Relaxed structures: Pm-3m ScF3(110) on P63/mmc WS2(0001)

3 cells of ScF3(110) on 8 of WS2(0001), with [1-10] along [1-100]; the film is strained by +4.8% and −3.8% in the plane and +0.7% along its normal. The learned potential PET-MAD placed the film on the substrate, for up to three pairs of terminations. DFT then relaxed up to 6 Å on each side of the interface, with the rest of the substrate held and the rest of the film rigid, and the same atoms of each slab alone.

The interface (63 F, 64 S, 21 Sc and 32 W atoms), relaxed in r2SCAN+rVV10:
180
Lattice="0 5.4861 0 -12.6696 0 0 0 0 60.48" pbc="T T F"
S -11.085 0.913 7.785
S -7.917 0.913 7.785
S -4.75 0.913 7.785
S -1.583 0.913 7.785
S -9.501 3.656 7.785
S -6.334 3.656 7.785
S -3.166 3.656 7.785
S 0.001 3.656 7.785
W -9.503 1.827 9.347
W -6.335 1.827 9.347
W -3.168 1.827 9.347
W 0 1.827 9.347
W -11.086 4.57 9.347
W -7.919 4.57 9.347
W -4.752 4.57 9.347
W -1.584 4.57 9.347
S -11.086 0.914 10.909
S -7.918 0.914 10.909
S -4.751 0.914 10.909
S -1.584 0.914 10.909
S -9.502 3.657 10.909
S -6.335 3.657 10.909
S -3.167 3.657 10.909
S 0 3.657 10.909
S -9.502 1.829 13.962
S -6.335 1.829 13.962
S -3.167 1.829 13.962
S 0 1.829 13.962
S -11.086 4.572 13.962
S -7.918 4.572 13.962
S -4.751 4.572 13.962
S -1.584 4.572 13.962
W -11.086 0.914 15.524
W -7.918 0.914 15.524
W -4.751 0.914 15.524
W -1.584 0.914 15.524
W -9.502 3.657 15.524
W -6.335 3.657 15.524
W -3.167 3.657 15.524
W 0 3.657 15.524
S -9.502 1.829 17.085
S -6.335 1.829 17.085
S -3.167 1.829 17.085
S 0 1.829 17.085
S -11.086 4.572 17.085
S -7.918 4.572 17.085
S -4.751 4.572 17.085
S -1.584 4.572 17.085
S -11.086 0.914 20.172
S -7.918 0.914 20.172
S -4.751 0.914 20.172
S -1.584 0.914 20.172
S -9.502 3.657 20.172
S -6.335 3.657 20.172
S -3.167 3.657 20.172
S 0 3.657 20.172
W -9.502 1.829 21.733
W -6.335 1.829 21.733
W -3.167 1.829 21.733
W 0 1.829 21.733
W -11.086 4.572 21.733
W -7.918 4.572 21.733
W -4.751 4.572 21.733
W -1.584 4.572 21.733
S -11.086 0.914 23.295
S -7.918 0.914 23.295
S -4.751 0.914 23.295
S -1.584 0.914 23.295
S -9.502 3.657 23.295
S -6.335 3.657 23.295
S -3.167 3.657 23.295
S 0 3.657 23.295
S -3.184 0.035 26.439
S -0.003 0.034 26.449
S -4.773 2.779 26.447
S -1.592 2.78 26.441
S -9.511 0.032 26.471
S -6.356 0.03 26.46
S -11.088 2.779 26.463
S -7.936 2.778 26.471
W -9.515 1.859 28.033
W -6.347 1.859 28.019
W -3.18 1.868 27.998
W -0.013 1.865 28.008
W -11.099 4.607 28.027
W -7.931 4.606 28.037
W -4.763 4.608 28.012
W -1.597 4.611 28.003
S -9.52 0.031 29.6
S -6.335 0.034 29.587
S -0.026 0.043 29.569
S -3.176 0.05 29.559
S -11.107 2.774 29.588
S -7.926 2.771 29.597
S -4.76 2.775 29.571
S -1.599 2.782 29.568
F -3.431 4.092 32.089
F -11.888 4.608 32.321
F -7.702 4.77 32.396
F -9.792 3.361 33.797
F -5.585 3.402 33.83
Sc -11.901 3.541 33.803
Sc -3.463 3.492 33.808
Sc -7.693 3.572 33.781
F -1.341 3.401 33.877
F -11.913 1.823 34.913
F -3.469 1.81 34.9
F -7.678 1.869 34.94
F -11.879 4.668 35.403
F -7.707 4.68 35.395
F -3.476 4.708 35.353
Sc -11.908 0.792 36.612
F -9.803 0.838 36.623
Sc -7.693 0.798 36.608
F -5.571 0.829 36.62
Sc -3.469 0.786 36.618
F -1.359 0.826 36.614
F -11.913 2.17 38.068
F -7.69 2.17 38.068
F -3.467 2.17 38.068
F -11.913 4.913 38.068
F -7.69 4.913 38.068
F -3.467 4.913 38.068
Sc -11.913 3.542 39.503
F -9.802 3.542 39.503
Sc -7.69 3.542 39.503
F -5.578 3.542 39.503
Sc -3.467 3.542 39.503
F -1.355 3.542 39.503
F -11.913 2.17 40.938
F -7.69 2.17 40.938
F -3.467 2.17 40.938
F -11.913 4.913 40.938
F -7.69 4.913 40.938
F -3.467 4.913 40.938
Sc -11.913 0.798 42.374
F -9.802 0.798 42.374
Sc -7.69 0.798 42.374
F -5.578 0.798 42.374
Sc -3.467 0.798 42.374
F -1.355 0.798 42.374
F -11.913 2.17 43.809
F -7.69 2.17 43.809
F -3.467 2.17 43.809
F -11.913 4.913 43.809
F -7.69 4.913 43.809
F -3.467 4.913 43.809
Sc -11.913 3.542 45.244
F -9.802 3.542 45.244
Sc -7.69 3.542 45.244
F -5.578 3.542 45.244
Sc -3.467 3.542 45.244
F -1.355 3.542 45.244
F -11.913 2.17 46.679
F -7.69 2.17 46.679
F -3.467 2.17 46.679
F -11.913 4.913 46.679
F -7.69 4.913 46.679
F -3.467 4.913 46.679
Sc -11.907 0.794 48.135
F -9.799 0.819 48.123
Sc -7.684 0.794 48.135
F -5.575 0.819 48.123
Sc -3.461 0.794 48.135
F -1.352 0.819 48.123
F -11.91 4.747 49.426
F -7.686 4.747 49.426
F -3.463 4.747 49.426
F -11.915 1.871 49.808
F -7.691 1.871 49.808
F -3.468 1.871 49.808
F -9.794 3.405 50.908
F -5.571 3.405 50.908
F -1.348 3.405 50.908
Sc -11.903 3.528 50.965
Sc -7.679 3.528 50.965
Sc -3.456 3.528 50.965
F -11.911 4.222 52.656
F -7.688 4.222 52.656
F -3.465 4.222 52.656

The strained slab of Pm-3m ScF3(110) alone (63 F and 21 Sc atoms), relaxed in r2SCAN+rVV10:
84
Lattice="0 5.4861 0 -12.6696 0 0 0 0 34.56" pbc="T T F"
F -3.49 3.512 6.917
F -11.932 4.404 7.1
F -7.721 4.386 7.091
Sc -3.49 3.633 8.73
F -9.825 3.519 8.84
F -5.606 3.612 8.849
F -1.375 3.607 8.85
Sc -11.934 3.664 8.762
Sc -7.716 3.664 8.761
F -11.967 1.998 9.924
F -7.684 2 9.925
F -3.494 2.201 10.094
F -3.488 5.096 10.089
F -11.902 4.871 10.314
F -7.752 4.875 10.31
Sc -11.936 0.917 11.599
Sc -7.714 0.917 11.599
F -5.603 0.921 11.618
Sc -3.49 0.911 11.605
F -1.379 0.924 11.618
F -9.826 0.964 11.611
F -11.939 2.29 13.055
F -7.715 2.29 13.055
F -3.492 2.29 13.055
F -11.939 5.033 13.055
F -7.715 5.033 13.055
F -3.492 5.033 13.055
Sc -11.939 3.661 14.491
F -9.827 3.661 14.491
Sc -7.715 3.661 14.491
F -5.604 3.661 14.491
Sc -3.492 3.661 14.491
F -1.381 3.661 14.491
F -11.939 2.29 15.926
F -7.715 2.29 15.926
F -3.492 2.29 15.926
F -11.939 5.033 15.926
F -7.715 5.033 15.926
F -3.492 5.033 15.926
Sc -11.939 0.918 17.361
F -9.827 0.918 17.361
Sc -7.715 0.918 17.361
F -5.604 0.918 17.361
Sc -3.492 0.918 17.361
F -1.381 0.918 17.361
F -11.939 2.29 18.796
F -7.715 2.29 18.796
F -3.492 2.29 18.796
F -11.939 5.033 18.796
F -7.715 5.033 18.796
F -3.492 5.033 18.796
Sc -11.939 3.661 20.232
F -9.827 3.661 20.232
Sc -7.715 3.661 20.232
F -5.604 3.661 20.232
Sc -3.492 3.661 20.232
F -1.381 3.661 20.232
F -11.939 2.29 21.667
F -7.715 2.29 21.667
F -3.492 2.29 21.667
F -11.939 5.033 21.667
F -7.715 5.033 21.667
F -3.492 5.033 21.667
Sc -11.933 0.914 23.122
F -9.824 0.939 23.11
Sc -7.71 0.914 23.122
F -5.601 0.939 23.11
Sc -3.486 0.914 23.122
F -1.378 0.939 23.11
F -11.935 4.866 24.414
F -7.712 4.866 24.414
F -3.489 4.866 24.414
F -11.94 1.991 24.796
F -7.717 1.991 24.796
F -3.493 1.991 24.796
F -9.82 3.525 25.895
F -5.597 3.525 25.895
F -1.373 3.525 25.895
Sc -11.928 3.648 25.953
Sc -7.705 3.648 25.953
Sc -3.482 3.648 25.953
F -11.936 4.341 27.643
F -7.713 4.341 27.643
F -3.49 4.341 27.643
